Relaxed structures: amorphous Zr45Ti27Ta21Lu7 oxide

A learned potential made each cell by melting and quenching, and DFT then relaxed it at 0 K.

A cell of the glass, with its volume free (Lu3O70Ta7Ti9Zr15), relaxed in r2SCAN+rVV10:
104
Lattice="10.8546 0 0 0 10.8546 0 0 0 10.8546" pbc="T T T"
O 7.598 3.944 0.04
O 1.892 5.649 0.232
O 5.522 5.907 0.209
O 10.446 0.078 0.265
O 4.058 3.242 0.283
Zr 4.662 1.063 0.435
Zr 8.28 10.666 0.404
Ti 9.302 3.201 0.575
Zr 2.137 3.542 0.625
O 8.097 6.431 0.698
O 0.241 2.583 0.842
O 6.351 10.644 0.781
O 0.322 7.844 0.953
O 8.415 1.713 1.233
O 1.575 10.014 1.357
O 3.027 7.75 1.51
Ti 0.704 0.769 1.656
Ti 1.565 6.689 1.73
O 5.837 8.053 1.661
O 2.438 1.744 1.784
Zr 9.231 7.813 1.778
Ta 6.436 6.237 1.889
O 4.078 10.609 2.088
O 5.553 1.833 2.233
O 9.146 3.993 2.243
O 8.328 9.6 2.213
O 1.827 4.792 2.492
O 6.403 4.387 2.604
O 10.486 6.26 2.798
Ta 2.842 9.274 2.845
Lu 6.09 9.967 2.866
Zr 7.362 2.55 2.985
O 7.87 6.912 3.105
O 10.679 0.546 3.228
O 3.868 3.675 3.309
Zr 3.915 1.469 3.508
O 1.646 7.804 3.592
O 7.576 0.714 3.723
O 5.506 6.355 3.699
Ta 9.931 4.558 3.908
O 9.893 8.62 3.903
O 4.261 8.796 3.942
O 0.37 3.125 4.038
O 2.255 10.736 4.036
Ti 5.281 4.515 4.19
Ta 2.151 4.119 4.266
Ti 0.131 7.306 4.46
O 5.073 0.382 4.59
O 8.497 3.552 4.642
Zr 8.806 10.296 4.556
O 7.004 9.073 4.729
O 6.1 2.981 4.772
O 2.591 2.332 4.884
O 0.759 5.387 4.912
Zr 0.845 1.142 5.059
O 9.192 6.021 5.08
Zr 7.133 7.084 5.091
O 3.538 5.084 5.314
O 9.699 1.019 5.55
O 6.137 5.245 5.911
Lu 4.859 9.633 5.916
O 0.128 7.723 6.279
O 5.393 7.601 6.418
Zr 7.374 3.626 6.603
O 0.607 10.654 6.606
O 0.902 2.593 6.721
O 8.533 9.981 6.712
Ta 4.239 6.146 6.772
O 8.122 7.426 6.834
Zr 9.828 6.157 7.107
O 2.66 7.06 7.05
O 3.078 9.774 7.12
O 7.984 1.72 7.212
O 9.393 4.133 7.168
Ti 9.732 0.401 7.405
Zr 1.295 8.917 7.565
O 5.819 2.844 7.719
O 0.694 5.312 7.805
O 5.359 10.726 7.764
Ta 0.185 3.361 8.214
O 4.088 5.091 8.311
Ta 6.563 1.149 8.359
O 7.229 4.928 8.478
Zr 8.318 8.669 8.503
O 10.279 9.623 8.563
O 10.142 1.749 8.714
Ti 3.469 10.599 8.852
O 9.228 6.787 8.954
Zr 2.15 6.033 9.095
O 0.949 7.68 9.212
O 7.919 10.779 9.17
O 3.556 1.376 9.443
O 3.628 7.388 9.438
O 6.591 8.234 9.367
O 1.747 10.069 9.367
O 1.663 3.662 9.46
Lu 5.54 4.005 9.729
O 9.864 4.303 9.938
Ti 8.323 5.378 9.873
O 6.182 1.849 10.075
O 4.32 9.988 10.334
Ti 0.345 9.303 10.439
Zr 5.046 8.033 10.559
O 9.152 8.819 10.688

A cell of the glass, with its volume free (LuO67Ta7Ti9Zr15), relaxed in r2SCAN+rVV10:
99
Lattice="10.6619 0 0 0 10.6619 0 0 0 10.6619" pbc="T T T"
O 1.283 0.598 0.151
Ti 8.109 0.863 0.268
O 4.975 7.022 0.353
O 8.307 7.279 0.521
O 4.461 1.059 0.553
O 6.729 5.228 0.589
O 9.396 3.941 0.707
Ta 2.29 4.687 0.653
O 1.615 8.255 0.756
O 7.107 2.311 0.916
O 6.794 10.234 0.871
O 4.092 4.078 0.956
O 0.627 5.785 1.183
Zr 2.765 10.545 1.317
O 9.346 0.349 1.491
Ti 7.722 3.971 1.556
O 3.026 6.425 1.805
O 4.143 9.093 1.762
Zr 5.116 5.75 1.985
O 10.186 7.95 2.027
Zr 4.934 2.353 2.094
O 1.903 4.065 2.449
Ti 1.332 7.196 2.39
O 6.444 7.358 2.462
O 0.461 2.218 2.611
Ta 8.406 7.389 2.625
O 3.221 1.281 2.735
Zr 10.447 4.262 2.717
O 8.667 5.516 2.653
Zr 5.925 9.541 2.662
O 6.203 4.029 2.793
O 1.284 10.063 2.776
Ti 10.467 0.609 2.869
O 6.095 0.965 3.118
O 8.679 3.076 3.1
O 7.842 9.194 3.357
O 0.488 6.034 3.716
O 4.137 3.342 3.79
Zr 2.253 2.588 4.049
O 4.607 5.911 3.969
O 2.005 7.948 4.026
O 9.209 0.529 4.25
Zr 7.604 1.845 4.293
O 4.867 8.962 4.429
O 8.98 7.377 4.598
Ti 1.696 9.895 4.72
O 1.205 0.905 4.781
O 0.575 3.662 4.808
Ti 5.403 4.293 4.992
Zr 3.699 7.28 5.023
O 0.165 9.165 5.319
Zr 8.641 9.478 5.339
O 6.85 5.376 5.367
O 6.301 2.781 5.528
Zr 0.39 7.004 5.503
O 6.865 0.152 5.614
O 3.097 2.249 5.909
O 8.842 2.621 5.943
O 2.898 9.462 6.147
Ti 10.245 3.627 6.324
O 9.86 5.45 6.309
O 7.168 8.339 6.286
Zr 5.509 9.441 6.313
O 2.195 6.537 6.359
O 4.349 4.649 6.47
Zr 7.995 6.466 6.469
O 4.758 7.367 6.672
O 9.621 7.975 6.991
O 8.901 10.628 7.113
Lu 7.447 2.021 7.563
Ta 3.711 2.805 7.564
O 4.689 10.337 7.918
O 0.743 0.189 8.039
O 0.284 3.184 7.989
Ta 3.726 6.032 8.002
O 5.417 2.445 8.104
Ta 9.989 9.47 8.149
Zr 2.614 9.777 8.192
O 2.91 4.283 8.415
O 7.735 6.494 8.445
O 8.362 3.785 8.5
O 2.734 1.476 8.614
O 3.406 7.863 8.674
O 0.907 8.476 8.815
O 5.298 5.805 8.875
O 7.175 0.713 9.27
Ta 0.845 1.693 9.387
O 10.198 5.847 9.429
Ti 9.776 4.091 9.488
O 6.231 8.59 9.47
O 9.642 1.676 9.768
O 9.266 9.22 9.812
Zr 5.484 10.452 9.874
O 2.637 6.087 9.964
Ta 6.738 6.853 9.953
O 3.41 9.69 10.114
O 1.23 3.393 10.382
Zr 10.394 7.522 10.514
Ti 3.327 7.764 10.646

A cell of the glass, with its volume free (Lu3O70Ta7Ti9Zr15), relaxed in r2SCAN+rVV10:
104
Lattice="10.8958 0 0 0 10.8958 0 0 0 10.8958" pbc="T T T"
O 10.01 2.668 0.111
O 2.459 4.983 0.149
O 1.499 9.746 0.063
O 5.11 4.227 0.211
O 9.257 7.98 0.191
O 6.362 10.253 0.245
Ti 0.144 8.394 0.419
O 7.762 4.284 0.496
O 6.867 7.564 0.665
Ti 8.177 6.099 0.784
Zr 2.711 0.247 0.897
Zr 9.676 0.909 1.246
O 5.327 1.846 1.173
O 0.899 1.497 1.3
O 10.298 9.846 1.537
O 0.719 4.106 1.691
O 0.935 7.43 1.701
O 7.742 1.282 1.814
Ta 6.127 0.146 1.865
O 4.246 10.313 1.931
Zr 2.162 5.836 1.999
Lu 6.602 3.525 2.09
O 9.414 5.766 2.091
O 3.916 6.695 2.224
O 6.703 5.705 2.321
Zr 5.77 7.429 2.407
O 2.947 1.506 2.748
Ti 1.556 2.68 2.744
O 6.78 9.491 2.828
O 1.813 10.112 3.023
Ti 10.036 4.507 3.162
O 2.833 4.106 3.261
O 9.906 0.518 3.398
O 8.637 3.3 3.371
Zr 10.879 9.612 3.489
O 5.442 0.637 3.794
O 0.197 2.788 3.821
O 0.727 5.529 3.767
O 5.484 3.355 4.012
Zr 3.454 10.863 4.017
O 9.942 7.829 4.05
O 6.734 7.53 4.258
O 4.478 9.051 4.355
O 7.522 0.78 4.818
O 9.171 5.581 4.787
Zr 9.28 1.822 4.854
Ta 3.843 4.085 4.915
Zr 6.379 9.731 4.91
Ti 8.308 7.296 5.008
O 4.07 5.872 5.099
O 1.673 7.803 5.105
Ta 0.293 6.634 5.243
O 3.809 1.777 5.344
Ta 5.895 1.867 5.352
O 10.794 9.962 5.609
O 8.187 9.063 5.672
O 9.888 3.586 5.85
O 2.59 10.364 5.846
O 0.202 1.524 6.006
O 7.467 2.945 5.995
Lu 3.634 7.861 5.997
Ti 8.33 4.542 6.248
O 2.42 3.713 6.252
O 5.579 0.202 6.367
O 7.344 6.272 6.448
O 5.051 3.419 6.518
O 9.958 7.479 6.579
O 5.646 8.583 6.675
Ta 1.18 0.133 6.827
O 0.628 5.522 6.779
O 8.827 0.269 7.124
Ta 9.519 9.435 7.104
Zr 0.487 3.362 7.169
Ti 3.616 2.572 7.438
O 4.361 6.424 7.754
O 1.86 1.687 7.853
O 8.929 4.821 7.891
Ta 6.137 6.953 7.865
O 3.199 8.95 7.925
O 0.284 9.945 8.097
Zr 5.058 10.133 8.248
O 4.584 1.34 8.416
O 9.626 2.276 8.402
O 8.723 8.375 8.502
Lu 10.416 6.451 8.552
O 6.955 10.613 8.716
O 3.772 3.769 8.844
Ti 8.309 1.012 8.851
O 0.473 4.164 9.079
O 5.997 8.377 9.146
O 6.333 5.744 9.274
O 7.152 2.385 9.5
Zr 8.831 3.762 9.737
O 0.88 7.691 9.676
Ti 2.626 8.744 9.671
Zr 4.226 5.535 9.854
O 3.775 10.27 10.037
Zr 4.984 2.456 10.201
O 9.347 5.682 10.234
Zr 7.682 9.054 10.227
O 8.978 0.037 10.32
O 3.577 7.393 10.329
O 2.904 2.056 10.733
Zr 1.205 3.279 10.736

A cell of the glass, with its volume free (Lu3O70Ta7Ti9Zr15), relaxed in r2SCAN+rVV10:
104
Lattice="10.9194 0 0 0 10.9194 0 0 0 10.9194" pbc="T T T"
O 0.487 2.844 0.039
O 10.7 6.783 0.082
O 4.451 4.961 0.278
O 7.418 0.61 0.379
O 2.412 8.317 0.387
O 2.679 0.518 0.507
O 6.709 3.556 0.496
Ta 9.131 7.691 0.698
O 9.375 4.518 0.972
Ti 3.928 9.256 1.021
Zr 0.622 4.718 1.072
O 4.889 7.701 1.225
Ti 1.42 1.603 1.313
O 0.174 0.453 1.523
O 7.3 8.66 1.528
O 9.858 9.162 1.645
Zr 0.985 9.447 1.615
Zr 6.246 1.867 1.698
O 2.155 5.866 1.795
O 5.281 10.51 1.823
O 1.803 3.298 2.137
Zr 4.151 5.95 2.078
O 9.018 6.921 2.451
O 2.888 9.646 2.531
O 4.417 2.301 2.623
O 0.628 7.818 2.904
Ta 6.806 9.751 2.933
O 7.783 2.693 3.05
O 5.599 4.87 3.022
O 0.024 4.994 3.04
Lu 8.795 4.797 3.074
O 2.104 1.126 3.22
O 8.512 10.661 3.238
Lu 4.123 0.235 3.631
O 6.355 0.749 3.592
O 3.448 7.206 3.583
Zr 9.686 8.606 3.682
Ta 2.908 2.924 3.769
Zr 1.497 6.252 3.83
O 3.074 4.742 3.897
O 0.166 10.045 3.865
O 7.65 8.568 4.298
O 5.337 9.314 4.266
O 7.443 5.979 4.428
Ta 8.176 1.269 4.527
O 10.004 1.739 4.778
Ti 6.067 4.914 4.781
Zr 0.971 0.462 4.989
Zr 3.496 8.454 5.095
O 4.148 2.073 5.23
O 1.533 2.608 5.172
O 9.213 4.439 5.165
O 2.804 10.345 5.242
O 9.877 7.35 5.385
O 1.667 7.7 5.533
O 0.925 5.335 5.658
O 4.854 5.86 5.664
O 8.076 10.718 5.808
O 6.951 2.203 5.867
Zr 10.819 3.599 5.99
Ti 8.57 6.082 6.107
Zr 6.803 9.19 6.067
O 5.447 10.693 6.549
O 7.027 4.837 6.63
Ti 5.194 1.589 6.669
Ti 0.403 6.906 6.719
O 4.794 8.224 6.672
O 0.38 10.771 6.814
O 7.35 7.375 6.945
O 9.59 2.581 7.303
O 9.873 5.697 7.328
Zr 5.559 6.244 7.546
Zr 7.634 3.175 7.788
O 0.967 3.57 7.944
O 5.476 2.858 7.955
O 1.827 6.393 7.983
O 0.102 8.237 8.103
O 4.003 0.718 8.236
Zr 4.487 9.59 8.284
O 4.131 4.987 8.438
O 7.406 1.333 8.571
O 2.426 9.3 8.558
Ta 0.658 10.169 8.597
Ti 2.281 4.702 8.663
O 6.652 9.7 8.68
O 5.014 7.503 9.007
O 1.431 0.963 9.13
Zr 10.672 2.324 9.092
O 6.641 4.746 9.143
O 9.832 0.341 9.194
O 8.945 3.525 9.487
O 3.12 3.083 9.584
Ta 7.957 10.836 9.655
Ti 3.378 1.288 9.842
Zr 1.339 7.489 9.766
Ta 5.052 3.787 9.919
O 1.703 5.367 10.222
O 8.488 8.965 10.231
O 4.627 9.822 10.314
O 0.431 9.345 10.378
Lu 6.349 8.171 10.463
O 4.975 1.957 10.703
Ti 8.024 4.587 10.687
O 7.724 6.465 10.854

A cell of the glass, with its volume free (LuO67Ta7Ti9Zr15), relaxed in r2SCAN+rVV10:
99
Lattice="10.5201 0 0 0 10.5201 0 0 0 10.5201" pbc="T T T"
O 4.273 3.045 0.144
O 1.29 5.177 0.281
O 3.904 5.841 0.436
O 1.764 2.521 0.583
O 9.632 3.183 0.82
O 5.843 8.935 0.834
Ti 4.027 9.476 0.946
O 6.79 3.553 1.139
O 8.245 0.074 1.288
O 0.261 0.686 1.306
Zr 10.125 9.178 1.429
O 8.672 5.253 1.539
O 0.587 7.194 1.554
O 3.167 7.897 1.733
Ti 4.872 2.903 1.84
O 6.195 6.511 1.763
O 3.144 0.121 1.939
O 5.674 1.336 1.897
Zr 0.11 4.887 1.913
O 8.427 8.142 2.217
Ti 4.201 6.257 2.317
Zr 1.797 1.474 2.542
Ta 7.127 4.84 2.625
O 3.288 2.905 2.829
O 5.173 4.562 2.871
O 2.584 5.52 2.944
Zr 7.418 1.03 2.983
O 0.77 3.373 3.129
O 0.447 9.204 3.375
Ta 7.047 7.941 3.456
O 6.681 9.761 3.523
O 7.679 3.251 3.608
Zr 1.379 7.315 3.635
O 4.958 7.452 3.615
O 10.33 5.953 3.68
O 9.102 0.654 4.035
O 7.607 6.007 4.063
Ta 2.265 3.906 4.443
O 2.104 1.531 4.58
O 6.145 1.623 4.668
O 8.543 8.255 4.825
O 2.661 8.091 4.897
O 4.45 9.938 4.95
Zr 9.916 9.766 5.123
O 1.857 5.631 5.204
Zr 9.288 6.324 5.432
Ti 4.402 8.145 5.352
O 6.294 7.738 5.537
O 3.664 3.587 5.573
Zr 7.299 3.071 5.725
O 0.363 7.755 5.71
Ti 5.55 0.454 5.911
O 8.773 4.413 6.012
O 1.091 3.267 6.092
O 6.048 4.492 6.227
O 0.751 0.071 6.439
O 3.802 6.495 6.429
O 7.229 10.225 6.361
Zr 2.131 1.586 6.594
O 9.054 1.947 6.625
O 0.152 5.631 6.943
Ta 1.803 6.704 6.877
Ti 7.083 8.473 6.999
Ti 4.561 4.896 7.111
O 8.206 6.934 7.142
O 4.127 0.88 7.196
O 6.583 1.816 7.211
O 5.066 9.01 7.254
O 9.107 9.458 7.412
Zr 10.091 3.742 7.456
O 2.335 8.523 7.583
Ti 8.297 0.809 7.821
O 3.775 3.439 8.139
Zr 0.493 9.495 8.364
Ta 3.671 9.721 8.383
O 2.108 0.372 8.482
O 2.37 5.793 8.513
O 5.189 5.859 8.519
O 0.393 7.431 8.726
O 1.069 2.891 8.753
Lu 5.29 2.005 8.977
Zr 8.872 6.972 9.001
O 6.903 8.226 8.955
O 8.979 2.602 9.057
O 6.652 3.612 9.094
O 9.476 5.006 9.117
O 9.935 0.483 9.187
O 7.08 0.46 9.317
Zr 2.669 3.988 9.804
O 3.773 8.257 9.783
O 4.354 0.141 9.916
O 7.418 5.942 10.028
Zr 5.611 6.868 10.108
Ta 8.041 4.05 10.171
O 9.021 8.656 10.231
Ta 0.083 1.949 10.279
Zr 1.941 7.148 10.41
O 1.201 9.101 10.435
Ti 7.384 9.637 10.499

A cell of the glass, with its volume free (Lu3O70Ta7Ti9Zr15), relaxed in r2SCAN+rVV10:
104
Lattice="10.8653 0 0 0 10.8653 0 0 0 10.8653" pbc="T T T"
O 5.287 10.729 0.14
O 0.789 2.687 0.308
O 0.048 7.786 0.439
O 2.315 0.378 0.529
O 3.18 8.267 0.734
Ta 6.673 9.61 0.692
O 10.592 10.534 0.734
O 6.336 3.053 0.82
O 10.553 5.253 0.808
O 3.444 3.03 1.103
O 7.986 6.173 1.128
Zr 1.537 9.306 1.064
O 8.984 2.758 1.343
O 7.815 0.225 1.374
Zr 4.883 4.207 1.817
O 4.76 6.226 1.774
Ta 7.355 1.987 2.139
Zr 1.866 2.147 2.123
Zr 9.696 6.592 2.175
O 6.322 8.805 2.268
O 9.137 8.377 2.706
O 1.621 4.002 2.827
Lu 9.71 10.494 2.801
O 0.892 9.335 2.993
O 5.867 1.172 3.093
O 0.171 1.481 3.077
Zr 4.664 7.724 3.157
O 3.981 9.733 3.161
O 7.218 3.656 3.265
O 0.432 6.334 3.45
O 3.067 1.499 3.576
O 8.545 1.447 3.663
O 4.57 4.043 3.773
O 8.517 6.085 3.9
O 2.91 7.334 3.905
Ta 4.409 0.335 4.132
O 10.005 3.963 4.169
O 7.968 10.011 4.226
Ti 1.011 4.661 4.332
Zr 1.131 7.963 4.498
Zr 7.975 8.058 4.54
O 6.001 7.49 4.63
Ta 10.279 2.026 4.83
Ta 8.077 4.415 4.754
O 10.333 0.097 5.142
Ti 7.45 0.612 5.233
O 1.084 2.83 5.247
O 2.597 4.848 5.325
O 10.033 8.077 5.354
O 5.787 10.387 5.403
Ti 4.393 4.293 5.527
O 6.454 4.988 5.497
O 6.132 1.954 5.672
O 3.387 -0.001 5.827
O 8.534 2.639 5.752
O 0.665 6.028 6.035
O 4.227 6.122 6.25
O 3.842 2.679 6.357
O 2.14 8.168 6.377
O 7.922 7.338 6.537
Lu 2.037 1.59 6.74
O 8.204 0.062 6.771
O 9.016 4.921 6.772
O 10.491 1.775 6.999
Zr 6.067 6.54 6.964
Zr 9.916 6.857 7.037
Ti 4.72 9.959 6.959
Ta 2.43 6.062 7.082
Ti 10.007 10.596 7.057
Ti 5.486 2.264 7.304
O 5.504 8.433 7.34
O 1.098 10.535 7.261
O 5.42 4.163 7.573
Zr 9.074 3.146 7.8
O 10.24 8.84 7.795
O 5.275 0.474 8.027
O 2.408 4.466 7.968
Ti 1.75 8.992 7.99
O 7.21 2.535 8.256
O 1.005 7.012 8.369
O 3.351 9.853 8.486
O 3.494 6.993 8.568
O 6.451 5.995 8.926
O 2.126 1.602 8.988
O 9.784 10.738 9.05
O 10.849 4.62 9.248
O 9.482 7.063 9.256
O 4.602 2.451 9.383
O 9.855 2.253 9.506
Zr 6.206 3.935 9.523
Zr 3.894 0.57 9.757
Ti 10.014 8.993 9.765
O 1.066 9.499 9.758
O 8.269 4.355 9.87
Lu 2.678 3.673 9.95
Zr 0.451 0.852 10.075
Ti 0.525 6.179 10.081
Zr 7.703 6.87 10.236
O 4.641 4.851 10.509
Zr 4.095 6.882 10.461
O 2.182 5.769 10.611
O 5.926 8.005 10.574
O 8.279 8.919 10.589
Ta 9.856 3.675 10.844
